Relaxed structures: R32 Ni3S2(21-31) on C2 BaTi2O5(10-1)

2 cells of Ni3S2(21-31) on 1 of BaTi2O5(10-1), with [1-10-1] along [010]; the film is strained by −2.3% and −4.0% in the plane and +3.0% along its normal. The learned potential PET-MAD placed the film on the substrate, for up to three pairs of terminations. DFT then relaxed up to 6 Å on each side of the interface, with the rest of the substrate held and the rest of the film rigid, and the same atoms of each slab alone.

The interface (15 Ba, 42 Ni, 75 O, 28 S and 30 Ti atoms), relaxed in r2SCAN+rVV10:
190
Lattice="3.9172 0 0 0 17.3775 0 0 0 50.4" pbc="T T F"
O 0.098 6.058 7.307
O 0.053 0.104 7.579
Ti 1.947 6.056 7.746
O 2.076 15.549 8.44
O 1.993 10.419 8.604
Ti 3.826 16.033 8.723
Ti 0.029 1.427 8.84
O 1.986 1.82 8.822
O 1.995 7.51 8.88
O 1.99 4.814 8.952
Ba 1.979 12.902 9.145
Ti 1.995 9.185 9.74
O 3.883 0.011 10.018
O 0.028 3.038 10.043
O 0.077 14.66 10.215
O 0.035 9.151 10.296
Ti 1.986 3.111 10.41
Ba 0.007 6.177 10.427
O 0.035 11.989 10.547
O 1.995 10.161 11.649
O 1.975 1.896 11.667
O 2.011 4.546 11.691
Ti 0.054 10.58 11.71
Ba 1.947 16.588 11.653
Ti 3.84 13.51 11.818
O 2.032 13.584 11.819
O 1.985 7.373 11.926
O 0.028 11.876 13.107
O 0.022 0.022 13.229
O 0.059 5.683 13.158
Ti 1.871 5.732 13.192
Ti 2.005 8.634 13.238
O 0.038 9.11 13.252
O 0.051 14.687 13.345
Ba 0.003 2.699 13.382
O 1.989 7.284 14.433
Ti 0.032 16.192 14.467
O 1.993 10.225 14.596
O 2.002 4.535 14.714
Ba 1.969 13.223 14.714
O 1.993 16.222 14.831
O 1.989 1.785 14.994
Ti 0.032 10.255 14.96
Ba 0.003 6.37 16.045
O 0.051 11.76 16.082
Ti 2.005 0.435 16.189
Ti 1.871 3.337 16.235
O 0.022 9.047 16.198
O 0.038 17.337 16.175
O 0.059 3.386 16.27
O 0.028 14.571 16.32
O 1.987 1.675 17.56
O 2.018 12.861 17.61
Ti 3.829 12.91 17.645
O 1.981 7.199 17.682
Ti 0.046 15.811 17.691
O 1.997 16.287 17.705
O 2.009 4.486 17.798
Ba 1.961 9.876 17.835
Ti 1.99 5.991 18.92
O 0.03 14.461 18.886
O 0.035 0.025 19.049
Ba 0.01 3.023 19.166
O 0.044 11.712 19.166
O 0.035 6.021 19.284
Ti 1.99 0.055 19.413
O 0.03 8.962 19.446
O 2.009 1.56 20.535
Ba 1.961 13.547 20.498
O 1.997 7.136 20.628
Ti 0.046 7.613 20.642
Ti 3.829 10.514 20.688
O 2.018 10.563 20.722
O 1.981 16.224 20.651
O 1.987 4.371 20.773
O 0.028 8.853 22.013
O 0.059 2.66 22.063
Ti 1.871 2.709 22.098
Ti 2.005 5.611 22.144
O 0.022 14.377 22.135
O 0.038 6.087 22.157
O 0.051 11.664 22.25
Ba 0.003 17.053 22.287
O 1.989 4.261 23.339
Ti 0.032 13.168 23.373
O 1.993 7.202 23.502
O 2.002 1.512 23.619
Ba 1.969 10.2 23.619
O 1.993 13.199 23.737
Ti 0.032 7.232 23.866
O 1.989 16.139 23.899
Ba 0.013 3.375 24.909
O 0.026 8.769 24.883
Ti 1.856 0.274 25.144
O 0.023 14.338 25.09
Ti 1.989 14.762 25.089
O 0.059 0.419 25.21
O 0.044 6.064 25.158
O 0.018 11.619 25.153
O 1.995 9.873 26.427
O 1.963 16.075 26.369
Ti 0.128 9.815 26.49
Ti 3.915 12.761 26.572
O 1.957 13.262 26.642
O 2.003 4.05 26.684
O 1.987 1.365 26.892
Ba 2.044 6.832 26.926
O 0.07 11.394 27.772
Ti 1.998 2.864 27.903
O 0.053 8.684 27.888
O 3.89 14.159 28.047
Ba 3.883 17.009 28.004
O 0.122 5.553 28.346
O 0.031 2.783 28.448
Ti 1.903 14.13 28.551
Ba 2.07 10.378 29.131
O 1.884 15.788 29.121
Ti 0.087 4.394 29.547
O 1.99 3.977 29.762
O 1.941 12.968 29.938
S 3.126 6.654 30.822
S 3.521 15.227 31.126
S 1.53 0.547 31.71
Ni 2.275 4.792 31.655
Ni 1.182 6.979 31.7
Ni 2.419 13.466 31.729
S 1.209 9.169 31.92
Ni 1.525 15.723 31.851
Ni 3.488 17.085 32.227
Ni 3.18 8.303 32.25
S 3.294 3.122 32.628
S 3.297 11.742 32.702
S 1.33 5.697 33.543
Ni 2.346 1.356 33.593
Ni 1.312 3.499 33.55
Ni 2.266 10.009 33.643
Ni 1.316 12.173 33.601
S 1.391 14.38 33.617
Ni 3.291 4.826 34.071
Ni 3.313 13.496 34.087
S 3.261 8.278 34.544
S 3.322 17.004 34.513
S 1.346 2.263 35.41
Ni 2.28 6.541 35.414
Ni 2.328 15.25 35.425
Ni 1.327 0.034 35.467
Ni 1.277 8.705 35.488
S 1.307 10.939 35.456
Ni 3.304 1.375 35.925
Ni 3.267 10.041 35.941
S 3.267 4.822 36.34
S 3.274 13.505 36.345
Ni 2.28 3.094 37.279
Ni 1.28 5.258 37.292
S 1.311 7.479 37.281
Ni 2.28 11.783 37.279
Ni 1.28 13.947 37.292
S 1.311 16.168 37.281
Ni 3.273 6.59 37.763
Ni 3.273 15.278 37.763
S 3.272 1.352 38.176
S 3.272 10.041 38.176
Ni 1.29 1.8 39.126
S 1.322 4.025 39.139
Ni 1.29 10.489 39.126
S 1.322 12.713 39.139
Ni 2.252 8.328 39.154
Ni 2.252 17.016 39.154
Ni 3.306 3.144 39.576
Ni 3.306 11.833 39.576
S 3.216 6.593 39.989
S 3.216 15.282 39.989
Ni 2.294 4.877 40.872
Ni 2.294 13.566 40.872
S 1.301 0.653 41.024
Ni 1.2 7.064 41.016
S 1.301 9.342 41.024
Ni 1.2 15.753 41.016
Ni 1.295 2.751 41.394
Ni 1.295 11.44 41.394
Ni 3.22 8.368 41.527
Ni 3.22 17.056 41.527
Ni 0.262 4.803 42.624
Ni 0.262 13.491 42.624
S 2.226 3.923 42.921
S 2.226 12.611 42.921
Ni 2.224 6.167 43.131
S 0.25 7.006 43.133
Ni 2.224 14.856 43.131
S 0.25 15.695 43.133

The strained slab of R32 Ni3S2(21-31) alone (42 Ni and 28 S atoms), relaxed in r2SCAN+rVV10:
70
Lattice="3.9172 0 0 0 17.3775 0 0 0 25.6" pbc="T T F"
S 3.276 6.538 6.658
S 3.276 15.227 6.658
Ni 1.316 6.997 7.538
Ni 1.316 15.686 7.538
S 1.346 0.502 7.582
S 1.346 9.191 7.582
Ni 2.423 4.894 7.719
Ni 2.423 13.583 7.719
Ni 3.296 8.329 7.988
Ni 3.296 17.018 7.988
S 3.286 3.121 8.492
S 3.286 11.809 8.492
Ni 2.292 1.332 9.397
Ni 1.318 3.515 9.429
S 1.33 5.729 9.439
Ni 2.292 10.021 9.397
Ni 1.318 12.204 9.429
S 1.33 14.418 9.439
Ni 3.314 4.829 9.999
Ni 3.314 13.518 9.999
S 3.265 8.308 10.318
S 3.265 16.997 10.318
Ni 1.274 0.041 11.289
S 1.307 2.262 11.253
Ni 2.281 6.579 11.263
Ni 1.274 8.73 11.289
S 1.307 10.951 11.253
Ni 2.281 15.268 11.263
Ni 3.261 1.377 11.75
Ni 3.261 10.066 11.75
S 3.244 4.841 12.204
S 3.244 13.53 12.204
Ni 2.254 3.119 13.114
Ni 1.254 5.283 13.126
S 1.284 7.504 13.116
Ni 2.254 11.808 13.114
Ni 1.254 13.972 13.126
S 1.284 16.192 13.116
Ni 3.246 6.614 13.597
Ni 3.246 15.303 13.597
S 3.245 1.377 14.011
S 3.245 10.066 14.011
Ni 1.264 1.825 14.96
S 1.295 4.05 14.974
Ni 2.225 8.352 14.989
Ni 1.264 10.514 14.96
S 1.295 12.738 14.974
Ni 2.225 17.041 14.989
Ni 3.279 3.169 15.41
Ni 3.279 11.858 15.41
S 3.189 6.618 15.824
S 3.189 15.307 15.824
Ni 2.267 4.902 16.706
Ni 2.267 13.591 16.706
S 1.274 0.678 16.859
Ni 1.173 7.089 16.851
S 1.274 9.367 16.859
Ni 1.173 15.778 16.851
Ni 1.268 2.776 17.228
Ni 1.268 11.465 17.228
Ni 3.193 8.393 17.362
Ni 3.193 17.081 17.362
Ni 0.235 4.827 18.459
Ni 0.235 13.516 18.459
S 2.2 3.948 18.755
S 2.2 12.636 18.755
Ni 2.197 6.192 18.965
S 0.223 7.031 18.968
Ni 2.197 14.881 18.965
S 0.223 15.719 18.968

The interface (15 Ba, 42 Ni, 75 O, 28 S and 30 Ti atoms), relaxed in r2SCAN+rVV10:
190
Lattice="3.9172 0 0 0 17.3775 0 0 0 50.4" pbc="T T F"
O 0.073 0.146 7.156
O 2.093 15.557 7.975
O 1.999 10.411 8.077
Ti 3.818 15.978 8.332
Ti 0.028 1.39 8.402
O 1.991 1.862 8.434
O 1.991 7.493 8.629
Ba 1.997 12.821 8.639
Ti 1.998 9.161 9.241
O 3.871 0.004 9.604
O 0.033 3.143 9.582
O 0.096 14.669 9.712
Ba 0.021 6.356 9.799
O 0.037 9.169 9.87
Ti 1.982 3.021 10.081
O 0.049 11.978 10.095
O 2.007 4.58 11.117
O 1.998 10.141 11.239
Ti 0.074 10.519 11.216
Ba 1.938 16.492 11.247
O 1.97 1.849 11.328
Ti 3.847 13.428 11.407
O 2.047 13.602 11.358
O 1.989 7.333 11.511
O 0.035 11.919 12.634
O 0.065 5.65 12.722
Ti 1.854 5.734 12.709
O 0.014 0.026 12.813
Ti 2.014 8.616 12.795
O 0.042 9.119 12.803
O 0.069 14.714 12.889
Ba 3.914 2.747 12.992
O 1.989 7.284 14
Ti 0.032 16.192 14.033
O 1.993 10.225 14.162
O 2.002 4.535 14.28
Ba 1.969 13.223 14.28
O 1.993 16.222 14.398
Ti 0.032 10.255 14.527
O 1.989 1.785 14.56
Ba 0.003 6.37 15.612
O 0.051 11.76 15.649
O 0.038 17.337 15.742
Ti 2.005 0.435 15.755
Ti 1.871 3.337 15.801
O 0.059 3.386 15.836
O 0.022 9.047 15.764
O 0.028 14.571 15.887
O 1.987 1.675 17.126
O 1.981 7.199 17.249
O 2.018 12.861 17.177
Ti 3.829 12.91 17.211
Ti 0.046 15.811 17.258
O 1.997 16.287 17.271
O 2.009 4.486 17.364
Ba 1.961 9.876 17.401
Ti 1.99 5.991 18.486
O 0.03 14.461 18.453
O 0.035 0.025 18.615
Ba 0.01 3.023 18.733
O 0.044 11.712 18.733
O 0.035 6.021 18.851
Ti 1.99 0.055 18.979
O 0.03 8.962 19.013
O 2.009 1.56 20.102
Ba 1.961 13.547 20.064
O 1.997 7.136 20.194
Ti 0.046 7.613 20.208
O 1.981 16.224 20.217
O 1.987 4.371 20.339
Ti 3.829 10.514 20.254
O 2.018 10.563 20.289
O 0.059 2.66 21.63
O 0.028 8.853 21.579
Ti 1.871 2.709 21.664
Ti 2.005 5.611 21.71
O 0.038 6.087 21.724
O 0.022 14.377 21.702
O 0.051 11.664 21.817
Ba 0.003 17.053 21.854
O 1.989 4.261 22.906
Ti 0.032 13.168 22.939
O 1.993 7.202 23.068
O 2.002 1.512 23.186
Ba 1.969 10.2 23.186
O 1.993 13.199 23.303
Ti 0.032 7.232 23.432
O 1.989 16.139 23.466
Ba 3.908 3.308 24.439
O 0.055 8.732 24.556
Ti 1.86 0.303 24.721
O 0.061 0.382 24.737
O 0.009 6.026 24.651
O 0.047 14.291 24.706
Ti 2.014 14.801 24.698
O 0.035 11.543 24.879
O 1.951 4.196 26.008
Ti 3.839 9.999 26.033
O 1.997 16.097 25.963
O 2.023 9.845 26.073
Ba 1.932 6.919 26.215
O 1.992 1.431 26.328
Ti 0.08 12.911 26.335
O 2.017 13.322 26.336
Ti 1.95 3.04 27.262
O 0.044 11.429 27.41
Ba 0.034 17.167 27.624
O 3.913 2.937 27.679
O 0.03 8.695 27.679
O 3.887 5.916 27.807
O 0.072 14.213 27.777
Ti 2.042 14.32 28.41
Ba 1.98 10.383 28.796
O 2.018 16.004 28.828
O 1.95 4.133 28.908
Ti 3.882 4.474 29.022
Ti 3.773 7.309 29.015
O 1.984 7.603 29.176
O 2.175 13.381 29.884
O 3.801 5.786 30.294
S 0.151 2.79 31.007
S 0.086 11.463 31.12
Ni 2.938 13.281 31.694
S 2.119 0.198 31.869
Ni 2.116 2.411 31.861
Ni 3.326 4.684 31.859
S 2.076 8.838 31.986
Ni 2.042 11.017 31.997
Ni 0.162 1.028 32.297
Ni 0.114 9.68 32.385
S 0.004 14.956 32.67
S 0.184 6.343 33.026
Ni 1.95 14.607 33.617
S 2.178 3.678 33.694
S 1.999 12.409 33.73
Ni 3.021 16.742 33.684
Ni 2.125 5.867 33.804
Ni 3.019 8.058 33.822
Ni 0.02 13.286 34.149
Ni 0.204 4.523 34.281
S 0.097 1.07 34.636
S 0.081 9.808 34.679
Ni 2.996 11.558 35.543
S 2.045 15.815 35.519
Ni 2.023 0.661 35.597
Ni 3.044 2.808 35.568
S 2.035 7.157 35.624
Ni 2.008 9.385 35.628
Ni 0.085 16.697 36.042
Ni 0.079 8.057 36.101
S 0.069 4.56 36.501
S 0.065 13.268 36.467
S 2.026 1.911 37.419
Ni 1.995 4.132 37.43
Ni 2.995 6.296 37.417
S 2.026 10.6 37.419
Ni 1.995 12.82 37.43
Ni 2.995 14.985 37.417
Ni 0.07 2.8 37.901
Ni 0.07 11.489 37.901
S 0.069 8.038 38.314
S 0.069 16.727 38.314
Ni 2.966 1.062 39.292
S 2.037 5.365 39.277
Ni 2.005 7.59 39.264
Ni 2.966 9.751 39.292
S 2.037 14.054 39.277
Ni 2.005 16.278 39.264
Ni 0.103 6.246 39.714
Ni 0.103 14.934 39.714
S 0.013 2.797 40.127
S 0.013 11.486 40.127
Ni 3.008 4.513 41.01
Ni 3.008 13.201 41.01
S 2.015 0.048 41.162
Ni 1.914 2.325 41.154
S 2.015 8.737 41.162
Ni 1.914 11.014 41.154
Ni 2.009 6.639 41.532
Ni 2.009 15.327 41.532
Ni 0.017 1.022 41.665
Ni 0.017 9.711 41.665
Ni 0.976 4.587 42.762
Ni 0.976 13.276 42.762
S 2.941 5.467 43.059
S 2.941 14.156 43.059
S 0.964 2.384 43.271
Ni 2.939 3.223 43.269
S 0.964 11.073 43.271
Ni 2.939 11.911 43.269

The interface (15 Ba, 42 Ni, 75 O, 28 S and 30 Ti atoms), relaxed in r2SCAN+rVV10:
190
Lattice="3.9172 0 0 0 17.3775 0 0 0 50.4" pbc="T T F"
O 0.03 3.427 7.432
O 0.038 12.363 7.396
Ti 1.995 12.001 7.646
O 0.03 0.455 7.927
Ba 0.008 5.756 8.082
O 1.989 10.566 8.479
Ti 0.034 2.125 8.561
O 1.995 13.441 8.838
Ba 1.982 16.753 9.1
O 1.991 2.061 9.169
O 1.995 7.57 9.338
Ti 0.035 13.365 9.361
O 1.985 4.86 9.454
Ba 0.012 9.345 10.288
O 0.053 14.831 10.358
O 0.027 12.117 10.514
O 0.035 2.97 10.587
Ti 2.007 3.447 10.616
Ti 1.905 6.406 10.728
O 0.028 0.16 10.838
O 0.045 6.39 10.796
O 1.99 4.621 12.047
O 1.984 10.168 12.03
O 2.028 15.816 12.011
Ti 0.055 1.494 12.096
O 1.996 1.895 12.127
Ti 3.81 16.001 12.063
O 2 7.479 12.335
Ba 1.963 12.906 12.332
O 0.03 0.107 13.307
Ti 1.99 9.014 13.34
O 0.035 3.047 13.469
Ba 0.01 6.046 13.587
O 0.044 14.735 13.587
O 0.035 9.044 13.705
Ti 1.99 3.078 13.833
O 0.03 11.985 13.867
Ba 1.961 16.57 14.919
O 2.009 4.583 14.956
O 1.997 10.159 15.049
O 1.981 1.869 15.071
Ti 0.046 10.636 15.062
Ti 3.829 13.537 15.108
O 2.018 13.586 15.143
O 1.987 7.394 15.193
O 0.028 11.876 16.433
O 0.059 5.683 16.484
Ti 1.871 5.732 16.518
O 0.022 0.022 16.556
Ti 2.005 8.634 16.564
O 0.038 9.11 16.578
Ba 0.003 2.699 16.708
O 0.051 14.687 16.671
O 1.989 7.284 17.76
Ti 0.032 16.192 17.793
O 1.993 10.225 17.922
O 2.002 4.535 18.04
Ba 1.969 13.223 18.04
O 1.993 16.222 18.157
O 1.989 1.785 18.32
Ti 0.032 10.255 18.286
Ba 0.003 6.37 19.371
O 0.051 11.76 19.408
Ti 2.005 0.435 19.515
O 0.022 9.047 19.524
O 0.038 17.337 19.501
Ti 1.871 3.337 19.561
O 0.059 3.386 19.596
O 0.028 14.571 19.646
O 1.987 1.675 20.886
O 2.018 12.861 20.936
O 1.981 7.199 21.009
Ti 3.829 12.91 20.971
Ti 0.046 15.811 21.017
O 1.997 16.287 21.031
O 2.009 4.486 21.124
Ba 1.961 9.876 21.161
Ti 1.99 5.991 22.246
O 0.03 14.461 22.212
O 0.035 0.025 22.375
Ba 0.01 3.023 22.492
O 0.044 11.712 22.492
O 0.035 6.021 22.61
Ti 1.99 0.055 22.739
O 0.03 8.962 22.773
Ba 1.961 13.547 23.824
O 2.009 1.56 23.861
O 1.997 7.136 23.954
Ti 0.046 7.613 23.968
Ti 3.829 10.514 24.014
O 2.021 10.551 24.024
O 1.981 16.224 23.977
O 1.99 4.338 24.162
O 0.025 8.878 25.286
O 0.088 2.635 25.428
Ti 1.887 2.768 25.398
Ti 1.999 5.676 25.54
O 0.025 6.093 25.542
O 0.054 11.726 25.504
O 0.022 14.368 25.53
Ba 0 17.045 25.57
O 1.994 4.264 26.698
Ba 1.967 10.092 26.777
Ti 0.043 13.146 26.782
O 1.97 7.134 26.857
O 2.073 1.584 27.069
O 1.995 13.272 27.167
O 1.944 16.248 27.258
Ti 0.007 7.132 27.396
Ba 0.021 3.37 28.193
O 3.914 11.513 28.227
O 3.886 8.78 28.258
O 0.023 14.473 28.361
Ti 2.104 14.78 28.4
Ti 1.908 0.269 28.473
O 3.897 5.921 28.554
O 0.169 0.644 28.759
Ti 0.049 10.235 29.416
O 1.878 10.135 29.716
O 2.15 16.169 29.751
S 1.759 4.955 30.739
S 1.788 13.558 30.733
Ni 2.51 15.471 31.486
Ni 3.715 4.52 31.639
Ni 3.747 13.244 31.601
S 3.672 2.333 31.651
Ni 2.618 6.649 31.737
S 3.753 11.047 31.851
Ni 1.726 3.185 32.07
Ni 1.784 11.911 32.136
S 1.733 8.401 32.55
S 1.708 17.166 32.609
S 3.622 14.53 33.423
Ni 2.735 1.521 33.498
S 3.682 5.812 33.5
Ni 3.698 8.013 33.486
Ni 2.702 10.177 33.527
Ni 3.68 16.722 33.453
Ni 1.704 6.702 34.044
Ni 1.684 15.39 33.963
S 1.74 3.234 34.397
S 1.737 11.928 34.448
S 3.698 0.594 35.323
Ni 2.725 4.965 35.326
S 3.699 9.262 35.335
Ni 2.724 13.673 35.316
Ni 3.733 2.816 35.369
Ni 3.721 11.499 35.38
Ni 1.745 1.482 35.83
Ni 1.737 10.161 35.832
S 1.757 15.399 36.236
S 1.759 6.704 36.262
S 3.717 4.048 37.181
Ni 3.748 6.269 37.192
Ni 2.748 8.433 37.179
S 3.717 12.737 37.181
Ni 3.748 14.958 37.192
Ni 2.748 17.122 37.179
Ni 1.756 4.937 37.663
Ni 1.756 13.626 37.663
S 1.757 1.486 38.076
S 1.757 10.175 38.076
Ni 3.738 1.038 39.026
S 3.706 7.502 39.039
Ni 3.738 9.727 39.026
S 3.706 16.191 39.039
Ni 2.777 3.2 39.054
Ni 2.777 11.888 39.054
Ni 1.723 8.383 39.476
Ni 1.723 17.072 39.476
S 1.813 4.934 39.889
S 1.813 13.623 39.889
Ni 2.735 6.65 40.772
Ni 2.735 15.338 40.772
S 3.728 2.185 40.924
Ni 3.829 4.463 40.916
S 3.728 10.874 40.924
Ni 3.829 13.151 40.916
Ni 3.734 0.087 41.294
Ni 3.734 8.776 41.294
Ni 1.809 3.159 41.427
Ni 1.809 11.848 41.427
Ni 0.85 6.724 42.524
Ni 0.85 15.413 42.524
S 2.802 7.604 42.821
S 2.802 16.293 42.821
S 0.862 4.521 43.033
Ni 2.804 5.36 43.031
S 0.862 13.21 43.033
Ni 2.804 14.049 43.031
